Relaxed surfaces of HfNb4TiO8N4 (C2/m)

Miller indices refer to the conventional cell with roughly a = 12.8 Å, b = 11.6 Å, c = 6.7 Å, beta = 107.2°. A slab's termination, or an adsorbate's site, needn't be the most stable one. Unless it was free, the lattice is the bulk crystal's, which may come from another functional.

A (010) slab (4 Hf, 16 N, 16 Nb, 32 O and 4 Ti atoms), relaxed in r2SCAN with the first 24 atoms held:
72
Lattice="6.7315 0 0 -3.1121 12.1279 0 0 0 24.9523" pbc="T T F"
O 4.417 0.665 11.519
Ti 2.318 1.173 11.519
O 0.564 1.54 11.519
Hf 5.535 2.347 11.519
O 3.347 3.094 11.519
O -0.595 4.395 11.519
O 4.215 7.733 11.519
O 0.273 9.034 11.519
Hf -1.916 9.781 11.519
O 3.055 10.588 11.519
Ti 1.301 10.955 11.519
O -0.797 11.463 11.519
O 1.405 4.47 13.433
O 4.116 5.366 13.442
O -0.497 6.762 13.442
O 2.215 7.658 13.433
N 2.404 1.639 13.521
N 5.224 2.926 13.531
Nb 3.056 3.485 13.549
Nb -0.461 4.844 13.54
Nb 4.081 7.284 13.54
Nb 0.563 8.643 13.549
N -1.605 9.202 13.531
N 1.216 10.489 13.521
O 4.411 0.679 7.345
O 0.504 1.692 7.266
O 3.115 10.436 7.266
O -0.791 11.449 7.345
N 3.363 3.058 7.587
N -0.621 4.357 7.567
N 4.24 7.77 7.567
N 0.256 9.07 7.587
Nb 2.334 1.288 7.712
Nb 5.474 2.576 7.656
Nb -1.855 9.552 7.656
Nb 1.285 10.84 7.712
Nb 3.088 3.558 9.445
Nb -0.478 4.809 9.392
Nb 4.098 7.319 9.392
Nb 0.532 8.57 9.445
N 2.388 1.61 9.524
N 5.312 2.856 9.495
O 1.414 4.437 9.546
O 4.132 5.322 9.525
O -0.512 6.806 9.525
O 2.206 7.691 9.546
N -1.692 9.272 9.495
N 1.232 10.518 9.524
O 4.428 0.729 15.532
Nb 2.272 1.23 15.512
O 0.376 1.594 15.535
Nb 5.467 2.541 15.47
N 3.264 3.264 15.454
N -0.518 4.449 15.465
N 4.137 7.679 15.465
N 0.356 8.864 15.454
Nb -1.848 9.587 15.47
O 3.244 10.534 15.535
Nb 1.347 10.898 15.512
O -0.809 11.399 15.532
Ti -0.555 4.818 17.303
Ti 4.174 7.31 17.303
O 2.46 1.729 17.352
O 5.144 3.105 17.407
Hf 3.01 3.668 17.397
Hf 0.61 8.46 17.397
O -1.524 9.022 17.407
O 1.159 10.399 17.352
O 4.107 5.428 17.617
O -0.488 6.7 17.617
O 1.146 4.355 17.775
O 2.473 7.773 17.775

A (130) slab (6 Hf, 24 N, 24 Nb, 48 O and 6 Ti atoms), relaxed in r2SCAN:
108
Lattice="6.7315 0 0 -1.3023 19.1349 0 0 0 25.3106" pbc="T T F"
N 2.493 4.848 7.49
N -0.46 17.596 7.473
O 4.339 11.171 7.591
N 5.255 6.02 8.014
N 2.157 18.866 7.972
O 6.285 1.011 8.147
O 0.276 12.406 8.081
O 2.982 13.768 8.109
Nb 1.363 0.031 8.188
Nb 3.125 6.464 8.227
O 1.376 7.434 8.195
Hf 4.833 13.004 8.215
O -0.72 14.7 8.338
O 2.439 1.977 8.403
O 4.197 8.338 8.487
Nb 4.472 1.201 8.684
Nb -0.457 7.61 8.743
Ti 1.29 13.998 8.739
Nb 2.337 3.792 9.039
Ti -0.69 16.449 8.973
O 4.464 3.231 9.114
O -0.46 9.638 9.107
O 1.329 15.9 9.134
Nb 4.155 10.129 9.184
O 2.251 10.434 9.336
O 4.259 16.776 9.283
O 0.45 4.07 9.382
Hf 2.493 17.459 9.55
Nb 5.5 4.893 9.587
Nb 0.601 11.276 9.683
N 3.247 5.582 9.862
O 0.202 18.366 9.895
N 5.029 12.04 9.955
O 4.473 0.346 10.325
N 6.219 6.731 10.335
N 1.339 13.086 10.352
N 4.297 9.838 11.228
N -0.653 16.193 11.225
O 2.453 3.43 11.25
O 5.199 4.68 11.642
N 0.289 11.07 11.645
N 2.152 17.389 11.691
Nb 4.864 11.567 11.83
Hf 3.007 5.367 11.97
Nb -0.062 17.924 11.957
O 5.021 18.827 12.195
O 1.246 6.096 12.289
O 2.322 0.566 12.365
Ti 6.218 6.452 12.402
O 4.125 6.983 12.417
O 3.215 12.438 12.358
Nb 1.354 12.793 12.357
Nb 4.442 0.01 12.485
O -0.788 13.329 12.473
O 4.408 1.88 12.837
Nb -0.823 15.199 12.825
O -0.505 8.226 12.893
Ti 4.133 8.758 12.909
O 1.297 14.644 12.946
Nb 2.265 2.416 12.954
O 0.404 2.771 12.953
O 2.373 9.113 13.022
O 4.028 15.517 13.116
Hf 0.613 9.843 13.341
Nb 2.379 16.421 13.354
Nb 5.487 3.642 13.481
N 0.165 16.955 13.62
N 3.33 4.139 13.666
O 5.152 10.529 13.668
N 6.054 5.371 14.083
O 1.166 11.779 14.06
N 2.97 18.152 14.085
N 2.281 2.123 14.959
N 4.132 8.479 14.976
O -0.853 14.864 14.986
N 5.322 3.17 15.355
N 0.373 9.628 15.448
O 2.115 15.978 15.416
Nb 3.019 3.933 15.628
Nb 4.851 10.316 15.724
Hf -0.176 16.885 15.761
O 3.169 11.14 15.928
O 1.368 4.775 15.975
O 4.789 17.568 16.028
Nb 6.196 5.08 16.127
O 4.08 5.571 16.204
O 5.887 11.978 16.197
O 0.988 18.445 16.177
Nb 1.282 11.418 16.271
Ti 3.007 17.895 16.338
Ti 2.329 1.211 16.572
Nb 4.076 7.599 16.567
Nb -0.852 14.009 16.626
O 6.154 6.871 16.824
O 1.181 13.232 16.908
O 4.34 0.509 16.973
Hf 5.518 2.206 17.096
O 2.244 7.775 17.116
Nb 0.494 8.746 17.084
Nb 2.257 15.179 17.123
O 0.638 1.442 17.201
O 3.343 2.803 17.23
O 4.066 14.198 17.163
N 5.096 9.19 17.296
N 0.16 15.479 17.338
O 6.012 4.038 17.72
N 1.126 10.361 17.821
N 2.777 16.748 17.837

A (100) slab (4 Hf, 16 N, 16 Nb, 32 O and 4 Ti atoms), relaxed in r2SCAN:
72
Lattice="6.7315 0 0 0 11.866 0 0 0 28.523" pbc="T T F"
O 2.789 3.946 8.068
O 2.789 7.92 8.068
O 3.837 0 8.896
O 0.316 0 9.335
Nb 1.931 3.938 9.537
O 6.69 3.993 9.475
Nb 1.931 7.928 9.537
O 6.69 7.873 9.475
Ti 2.192 0 9.651
N 2.039 1.964 10.089
O 1.973 5.933 10.07
N 2.039 9.902 10.089
Hf 5.352 0 10.244
Nb 5.393 3.877 10.842
Nb 5.393 7.989 10.842
N 5.099 1.964 11.08
N 5.099 9.902 11.08
N 3.291 3.954 11.238
O 5.141 5.933 11.164
N 3.291 7.912 11.238
O 3.157 0 11.421
Nb 2.971 2.046 11.718
Nb 2.971 9.82 11.718
Hf 2.982 5.933 11.917
O 6.182 0 12.399
N 6.174 3.901 12.563
N 6.174 7.965 12.563
O 1.402 1.953 12.865
O 1.272 5.933 12.858
O 1.402 9.913 12.865
Nb 6.255 1.931 13.014
Nb 6.255 9.935 13.014
Ti 6.241 5.933 13.087
O 4.133 1.868 13.603
O 4.133 5.933 13.605
O 4.133 9.998 13.603
O 6.218 1.868 14.92
O 6.218 5.933 14.918
O 6.218 9.998 14.92
Ti 4.11 5.933 15.436
Nb 4.096 1.931 15.509
Nb 4.096 9.935 15.509
O 2.217 1.953 15.658
O 2.347 5.933 15.665
O 2.217 9.913 15.658
N 4.177 3.901 15.96
N 4.177 7.965 15.96
O 4.169 0 16.124
Hf 0.638 5.933 16.606
Nb 0.648 2.046 16.805
Nb 0.648 9.82 16.805
O 0.463 0 17.102
N 0.329 3.954 17.285
N 0.329 7.912 17.285
N 5.252 1.964 17.443
O 5.21 5.933 17.359
N 5.252 9.902 17.443
Nb 4.958 3.877 17.681
Nb 4.958 7.989 17.681
Hf 4.999 0 18.279
N 1.58 1.964 18.434
N 1.58 9.902 18.434
O 1.647 5.933 18.453
Ti 1.427 0 18.872
Nb 1.688 3.938 18.986
O 3.661 3.993 19.048
Nb 1.688 7.928 18.986
O 3.661 7.873 19.048
O 3.304 0 19.188
O 6.514 0 19.627
O 0.83 3.946 20.455
O 0.83 7.92 20.455

A (110) slab (4 Hf, 16 N, 16 Nb, 32 O and 4 Ti atoms), relaxed in r2SCAN with the first 37 atoms held:
72
Lattice="6.7315 0 0 1.8097 8.4836 0 0 0 32.4599" pbc="T T F"
Hf 5.535 1.678 12.215
O 1.405 4.534 12.332
Nb 6.27 4.876 12.517
O 3.347 2.211 12.737
O 4.116 5.181 12.952
N 4.214 8.255 13.15
O 6.136 3.141 13.647
O 6.235 6.178 13.928
N 5.224 0.685 14.057
Nb 4.081 6.62 14.223
Nb 3.056 1.072 14.461
O 2.215 6.812 14.561
O 1.405 1.857 15.068
Nb 7.295 7.597 15.168
Nb 6.27 2.049 15.406
N 5.127 7.984 15.571
O 4.116 2.491 15.701
O 4.215 5.527 15.982
N 6.137 0.414 16.478
O 6.235 3.488 16.677
O 7.004 6.457 16.892
Nb 4.081 3.793 17.112
O 2.215 4.135 17.297
Hf 4.816 6.991 17.414
O 3.055 7.568 17.978
Nb 7.295 4.759 18.069
Ti 8.033 7.83 18.235
N 5.127 5.171 18.447
O 5.934 8.193 18.59
N 4.214 2.756 18.77
N 7.947 6.098 19.34
O 6.226 0.661 19.52
N 7.034 3.683 19.664
Ti 4.128 1.024 19.875
Nb 4.866 4.095 20.042
O 2.374 1.286 20.132
Hf 0.613 1.863 20.697
O 2.479 5.524 7.604
O 4.275 3.509 8.321
O 5.151 6.29 8.586
O 7.161 3.906 8.708
Nb 2.464 3.987 8.766
Hf 2.942 6.894 8.948
O 7.842 7.627 9.142
Nb 5.561 4.513 9.402
Ti 6.165 7.458 9.854
O 4.176 8.251 9.862
N 3.017 5.25 10.134
N 2.457 2.666 10.31
N 6.263 5.919 10.878
O 4.399 0.421 11.102
N 5.213 3.546 11.149
Ti 2.353 0.923 11.33
O 0.581 1.106 11.631
Nb 3.06 3.893 11.656
O 3.199 4.695 20.796
Nb 1.304 5.001 20.998
O 5.178 2.349 21.29
O 5.943 5.367 21.413
N 5.959 8.455 21.625
O 1.234 3.259 22.122
N 0.587 0.628 22.426
O 8.005 6.181 22.554
Nb 5.938 6.948 22.654
Nb 4.835 1.337 23.137
O 4.118 6.785 23.312
Nb 2.374 7.648 23.623
O 3.212 2.01 23.738
Nb 1.195 1.899 23.796
N 6.969 8.088 23.996
O 6.112 2.479 24.092
N 1.112 0.393 24.928
